Relaxed structures: P4/nmm SrTiN2(001) on F-43m ZnTe(100)

5 cells of SrTiN2(001) on 4 of ZnTe(100), with [2-10] along [01-1]; the film is strained by −0.7% and −0.7% in the plane and +0.7% along its normal. The learned potential PET-MAD placed the film on the substrate, for up to three pairs of terminations. DFT then relaxed up to 6 Å on each side of the interface, with the rest of the substrate held and the rest of the film rigid, and the same atoms of each slab alone.

The interface (60 N, 30 Sr, 24 Te, 30 Ti and 24 Zn atoms), relaxed in r2SCAN+rVV10:
168
Lattice="0 8.606 0 -8.606 0 0 0 0 53.76" pbc="T T F"
Zn -0.003 0.005 7.272
Te -4.299 1.874 7.316
Te -8.604 2.439 7.32
Zn -4.306 4.308 7.272
Te -8.602 6.177 7.316
Te -4.301 6.742 7.32
Zn -6.45 2.152 8.909
Zn -2.15 2.154 8.911
Zn -6.452 6.457 8.911
Zn -2.147 6.455 8.909
Te -6.468 0.002 10.447
Te -2.138 0 10.446
Te -6.441 4.303 10.446
Te -2.165 4.304 10.447
Zn -4.303 0 11.971
Zn 0 0 11.971
Zn -4.303 4.303 11.971
Zn 0 4.303 11.971
Te -4.303 2.151 13.493
Te 0 2.151 13.493
Te -4.303 6.455 13.493
Te 0 6.455 13.493
Zn -6.455 2.151 15.014
Zn -2.151 2.151 15.014
Zn -6.455 6.455 15.014
Zn -2.151 6.455 15.014
Te -6.455 0 16.535
Te -2.151 0 16.535
Te -6.455 4.303 16.535
Te -2.151 4.303 16.535
Zn -4.303 0 18.057
Zn 0 0 18.057
Zn -4.303 4.303 18.057
Zn 0 4.303 18.057
Te -4.277 6.454 19.532
Te -0.02 6.453 19.531
Te -0.034 2.142 19.626
Te -4.267 2.156 19.622
Zn -6.453 6.454 20.972
Zn -6.451 2.14 21.09
Zn -2.146 6.448 21.068
Zn -2.154 2.138 21.249
Te -6.158 4.356 22.546
Te -6.73 8.536 22.562
Te -1.999 4.412 22.742
Te -2.296 8.478 22.749
Zn -8.254 5.179 23.813
Zn -4.638 7.657 23.811
Sr -3.808 1.388 25.619
Sr -0.465 2.795 25.578
Sr -2.137 6.404 25.594
Sr -5.517 4.593 25.712
N -8.202 5.536 25.724
N -4.678 7.269 25.72
Sr -7.355 8.204 25.725
N -6.443 2.101 25.937
N -1.257 0.421 25.982
N -3.007 3.768 25.977
Ti -8.17 5.525 27.621
Ti -4.707 7.272 27.619
Ti -6.441 2.099 27.721
Ti -2.984 3.819 27.749
Ti -1.283 0.375 27.753
N -6.437 6.399 28.22
N -5.566 0.34 28.333
N -7.31 3.854 28.342
N -8.145 1.228 28.435
N -2.136 2.096 28.445
N -4.73 2.964 28.428
N -1.255 4.695 28.37
N -3.874 5.57 28.35
N -0.394 7.228 28.354
N -3.016 8.105 28.365
Ti -3.861 1.232 29.037
Ti -0.41 2.961 29.037
Ti -5.582 4.689 29.022
Ti -2.135 6.399 29.025
Ti -7.293 8.11 29.023
N -3.856 1.235 30.855
N -0.414 2.957 30.855
N -5.577 4.678 30.855
N -2.135 6.399 30.855
N -7.298 8.12 30.855
Sr -1.274 0.376 30.974
Sr -6.438 2.097 30.974
Sr -2.995 3.818 30.974
Sr -8.159 5.539 30.974
Sr -4.716 7.261 30.974
Sr -3.856 1.236 33.469
Sr -0.413 2.957 33.469
Sr -5.577 4.679 33.469
Sr -2.134 6.4 33.469
Sr -7.298 8.121 33.469
N -1.274 0.375 33.588
N -6.437 2.096 33.588
N -2.995 3.817 33.588
N -8.158 5.538 33.588
N -4.716 7.26 33.588
Ti -1.275 0.375 35.421
Ti -6.438 2.096 35.421
Ti -2.996 3.817 35.421
Ti -8.16 5.539 35.421
Ti -4.717 7.26 35.421
N -5.578 0.374 36.098
N -8.159 1.235 36.094
N -2.136 2.095 36.098
N -4.717 2.956 36.094
N -7.3 3.817 36.098
N -1.274 4.677 36.094
N -3.857 5.538 36.098
N -6.438 6.399 36.094
N -0.415 7.259 36.098
N -2.996 8.12 36.094
Ti -3.857 1.236 36.772
Ti -0.414 2.957 36.772
Ti -5.578 4.678 36.772
Ti -2.135 6.399 36.772
Ti -7.299 8.121 36.772
N -3.856 1.235 38.604
N -0.414 2.957 38.604
N -5.577 4.678 38.604
N -2.135 6.399 38.604
N -7.298 8.12 38.604
Sr -1.274 0.376 38.722
Sr -6.438 2.097 38.722
Sr -2.995 3.818 38.722
Sr -8.159 5.539 38.722
Sr -4.716 7.261 38.722
Sr -3.856 1.236 41.218
Sr -0.413 2.957 41.218
Sr -5.577 4.679 41.218
Sr -2.134 6.4 41.218
Sr -7.298 8.121 41.218
N -1.274 0.375 41.337
N -6.437 2.096 41.337
N -2.995 3.817 41.337
N -8.158 5.538 41.337
N -4.716 7.26 41.337
Ti -1.274 0.377 43.168
Ti -6.438 2.098 43.168
Ti -2.995 3.819 43.168
Ti -8.159 5.54 43.168
Ti -4.717 7.262 43.168
N -5.579 0.377 43.833
N -8.161 1.236 43.83
N -2.137 2.098 43.833
N -4.719 2.958 43.83
N -7.301 3.819 43.833
N -1.277 4.679 43.83
N -3.858 5.54 43.833
N -6.44 6.4 43.83
N -0.416 7.261 43.833
N -2.998 8.121 43.83
Ti -3.853 1.239 44.501
Ti -0.411 2.96 44.501
Ti -5.575 4.681 44.501
Ti -2.132 6.403 44.501
Ti -7.296 8.124 44.501
N -3.85 1.238 46.32
N -0.407 2.959 46.32
N -5.571 4.68 46.32
N -2.128 6.401 46.32
N -7.292 8.122 46.32
Sr -1.265 0.381 46.492
Sr -6.429 2.102 46.492
Sr -2.986 3.823 46.492
Sr -8.15 5.545 46.492
Sr -4.708 7.266 46.492

The strained slab of P4/nmm SrTiN2(001) alone (60 N, 30 Sr and 30 Ti atoms), relaxed in r2SCAN+rVV10:
120
Lattice="0 8.606 0 -8.606 0 0 0 0 34.56" pbc="T T F"
Sr -3.85 1.232 6.921
Sr -0.408 2.953 6.921
Sr -5.571 4.675 6.92
Sr -2.128 6.396 6.921
Sr -7.293 8.117 6.923
N -1.27 0.371 7.056
N -6.434 2.092 7.056
N -2.991 3.813 7.056
N -8.155 5.534 7.056
N -4.712 7.255 7.056
Ti -1.27 0.371 8.872
Ti -6.433 2.092 8.872
Ti -2.991 3.813 8.872
Ti -8.155 5.534 8.872
Ti -4.712 7.256 8.872
N -5.573 0.371 9.545
N -8.155 1.232 9.546
N -2.131 2.092 9.546
N -4.712 2.953 9.546
N -7.294 3.813 9.546
N -1.27 4.674 9.546
N -3.852 5.535 9.546
N -6.434 6.395 9.546
N -0.409 7.256 9.545
N -2.991 8.116 9.546
Ti -3.851 1.232 10.22
Ti -0.409 2.953 10.22
Ti -5.573 4.674 10.22
Ti -2.13 6.396 10.22
Ti -7.294 8.117 10.22
N -3.851 1.232 12.044
N -0.409 2.953 12.044
N -5.572 4.675 12.044
N -2.13 6.396 12.044
N -7.294 8.117 12.044
Sr -1.27 0.372 12.163
Sr -6.433 2.094 12.163
Sr -2.991 3.815 12.163
Sr -8.154 5.536 12.163
Sr -4.712 7.257 12.163
Sr -3.851 1.233 14.659
Sr -0.409 2.954 14.659
Sr -5.572 4.675 14.659
Sr -2.13 6.396 14.659
Sr -7.293 8.118 14.659
N -1.269 0.372 14.778
N -6.433 2.093 14.778
N -2.99 3.814 14.778
N -8.154 5.535 14.778
N -4.711 7.256 14.778
Ti -1.27 0.372 16.61
Ti -6.434 2.093 16.61
Ti -2.991 3.814 16.61
Ti -8.155 5.535 16.61
Ti -4.713 7.256 16.61
N -5.574 0.371 17.287
N -8.155 1.232 17.283
N -2.131 2.092 17.287
N -4.712 2.953 17.283
N -7.295 3.813 17.287
N -1.27 4.674 17.283
N -3.853 5.535 17.287
N -6.434 6.395 17.283
N -0.41 7.256 17.287
N -2.991 8.116 17.283
Ti -3.852 1.233 17.961
Ti -0.41 2.954 17.961
Ti -5.573 4.675 17.961
Ti -2.131 6.396 17.961
Ti -7.294 8.117 17.961
N -3.851 1.232 19.793
N -0.409 2.953 19.793
N -5.572 4.675 19.793
N -2.13 6.396 19.793
N -7.294 8.117 19.793
Sr -1.27 0.372 19.911
Sr -6.433 2.094 19.911
Sr -2.991 3.815 19.911
Sr -8.154 5.536 19.911
Sr -4.712 7.257 19.911
Sr -3.851 1.233 22.407
Sr -0.409 2.954 22.407
Sr -5.572 4.675 22.407
Sr -2.13 6.396 22.407
Sr -7.293 8.118 22.407
N -1.269 0.372 22.526
N -6.433 2.093 22.526
N -2.99 3.814 22.526
N -8.154 5.535 22.526
N -4.711 7.256 22.526
Ti -1.27 0.374 24.357
Ti -6.433 2.095 24.357
Ti -2.991 3.816 24.357
Ti -8.154 5.537 24.357
Ti -4.712 7.258 24.357
N -5.575 0.373 25.023
N -8.157 1.233 25.019
N -2.132 2.094 25.023
N -4.714 2.954 25.019
N -7.296 3.816 25.023
N -1.272 4.676 25.019
N -3.854 5.537 25.023
N -6.436 6.397 25.019
N -0.411 7.258 25.023
N -2.993 8.118 25.019
Ti -3.849 1.236 25.69
Ti -0.406 2.957 25.69
Ti -5.57 4.678 25.69
Ti -2.128 6.399 25.69
Ti -7.291 8.121 25.69
N -3.845 1.234 27.509
N -0.403 2.955 27.509
N -5.566 4.677 27.509
N -2.124 6.398 27.509
N -7.287 8.119 27.509
Sr -1.261 0.378 27.681
Sr -6.424 2.099 27.681
Sr -2.982 3.82 27.681
Sr -8.145 5.541 27.681
Sr -4.703 7.263 27.681

The interface (60 N, 30 Sr, 24 Te, 30 Ti and 24 Zn atoms), relaxed in r2SCAN+rVV10:
168
Lattice="0 8.606 0 -8.606 0 0 0 0 56" pbc="T T F"
Te -4.298 2.135 6.71
Te -8.601 6.438 6.71
Zn -5.872 2.158 8.636
Zn -2.727 2.161 8.641
Zn -7.03 6.464 8.641
Zn -1.569 6.461 8.636
Te -6.455 0.009 10.032
Te -2.15 0.004 10.03
Te -6.453 4.307 10.03
Te -2.152 4.312 10.032
Zn 0 0.021 11.571
Zn -8.605 4.281 11.568
Zn -4.303 4.324 11.571
Zn -4.302 8.584 11.568
Te -4.303 2.151 13.082
Te 0 2.151 13.082
Te -4.303 6.455 13.082
Te 0 6.455 13.082
Zn -6.455 2.151 14.604
Zn -2.151 2.151 14.604
Zn -6.455 6.455 14.604
Zn -2.151 6.455 14.604
Te -6.455 0 16.125
Te -2.151 0 16.125
Te -6.455 4.303 16.125
Te -2.151 4.303 16.125
Zn -4.303 0 17.646
Zn 0 0 17.646
Zn -4.303 4.303 17.646
Zn 0 4.303 17.646
Te -4.303 2.151 19.168
Te 0 2.151 19.168
Te -4.303 6.455 19.168
Te 0 6.455 19.168
Zn -6.435 2.136 20.673
Zn -2.179 2.125 20.724
Zn -6.474 6.449 20.657
Zn -2.128 6.466 20.718
Te -6.45 4.301 22.166
Te -6.377 8.58 22.181
Te -2.265 4.302 22.271
Te -2.224 8.588 22.323
Zn -8.559 0.513 23.441
Zn -0.038 3.78 23.447
Zn -4.419 5.128 23.678
Zn -4.383 7.554 23.675
Te -8.188 2.162 25.311
Te -5.036 6.191 26.117
Sr -6.223 3.335 28.047
Sr -7.915 6.925 28.115
Sr -4.37 0.081 28.206
Sr -1.02 1.705 28.225
Sr -2.613 5.11 28.16
N -5.326 5.976 28.28
N -6.992 0.829 28.406
N -3.594 2.569 28.383
N -0.119 4.323 28.392
N -1.817 7.726 28.39
Ti -7.009 0.836 30.204
Ti -3.587 2.58 30.192
Ti -0.114 4.298 30.195
Ti -5.295 5.995 30.164
Ti -1.844 7.721 30.194
N -2.717 0.84 30.845
N -3.59 6.851 30.828
N -6.138 7.703 30.844
N -5.291 1.699 30.896
N -7.878 2.568 30.872
N -1.858 3.429 30.85
N -4.447 4.305 30.86
N -6.995 5.157 30.866
N -0.988 6.006 30.895
N -0.127 8.588 30.883
Ti -0.994 1.705 31.53
Ti -6.159 3.422 31.528
Ti -2.711 5.144 31.528
Ti -7.874 6.867 31.531
Ti -4.431 8.584 31.528
N -0.994 1.7 33.355
N -6.158 3.421 33.355
N -2.715 5.142 33.355
N -7.879 6.863 33.355
N -4.436 8.584 33.355
Sr -7.018 0.84 33.473
Sr -3.576 2.561 33.473
Sr -0.133 4.282 33.473
Sr -5.297 6.003 33.473
Sr -1.855 7.725 33.473
Sr -0.994 1.7 35.969
Sr -6.157 3.422 35.969
Sr -2.715 5.143 35.969
Sr -7.878 6.864 35.969
Sr -4.436 8.585 35.969
N -7.018 0.839 36.088
N -3.575 2.56 36.088
N -0.133 4.281 36.088
N -5.296 6.003 36.088
N -1.854 7.724 36.088
Ti -7.019 0.839 37.92
Ti -3.577 2.56 37.92
Ti -0.134 4.282 37.92
Ti -5.298 6.003 37.92
Ti -1.855 7.724 37.92
N -2.716 0.838 38.598
N -5.298 1.699 38.594
N -7.88 2.559 38.598
N -1.855 3.42 38.594
N -4.438 4.281 38.598
N -7.019 5.141 38.594
N -0.995 6.002 38.598
N -3.576 6.863 38.594
N -6.159 7.723 38.598
N -0.134 8.584 38.594
Ti -0.995 1.7 39.271
Ti -6.158 3.421 39.271
Ti -2.716 5.143 39.271
Ti -7.88 6.864 39.271
Ti -4.437 8.585 39.271
N -0.994 1.7 41.104
N -6.158 3.421 41.104
N -2.715 5.142 41.104
N -7.879 6.863 41.104
N -4.436 8.584 41.104
Sr -7.018 0.84 41.222
Sr -3.576 2.561 41.222
Sr -0.133 4.282 41.222
Sr -5.297 6.003 41.222
Sr -1.855 7.725 41.222
Sr -0.994 1.7 43.718
Sr -6.157 3.422 43.718
Sr -2.715 5.143 43.718
Sr -7.878 6.864 43.718
Sr -4.436 8.585 43.718
N -7.018 0.839 43.837
N -3.575 2.56 43.837
N -0.133 4.281 43.837
N -5.296 6.003 43.837
N -1.854 7.724 43.837
Ti -7.018 0.841 45.668
Ti -3.576 2.562 45.668
Ti -0.134 4.284 45.668
Ti -5.297 6.005 45.668
Ti -1.855 7.726 45.668
N -2.718 0.841 46.333
N -5.3 1.701 46.33
N -7.881 2.562 46.333
N -1.857 3.422 46.33
N -4.439 4.283 46.333
N -7.021 5.143 46.33
N -0.996 6.004 46.333
N -3.578 6.864 46.33
N -6.16 7.725 46.333
N -0.136 8.585 46.33
Ti -0.992 1.703 47.001
Ti -6.155 3.425 47.001
Ti -2.713 5.146 47.001
Ti -7.876 6.867 47.001
Ti -4.434 8.588 47.001
N -0.988 1.702 48.82
N -6.151 3.423 48.82
N -2.709 5.144 48.82
N -7.873 6.865 48.82
N -4.43 8.586 48.82
Sr -7.009 0.845 48.992
Sr -3.567 2.566 48.992
Sr -0.124 4.288 48.992
Sr -5.288 6.009 48.992
Sr -1.846 7.73 48.992
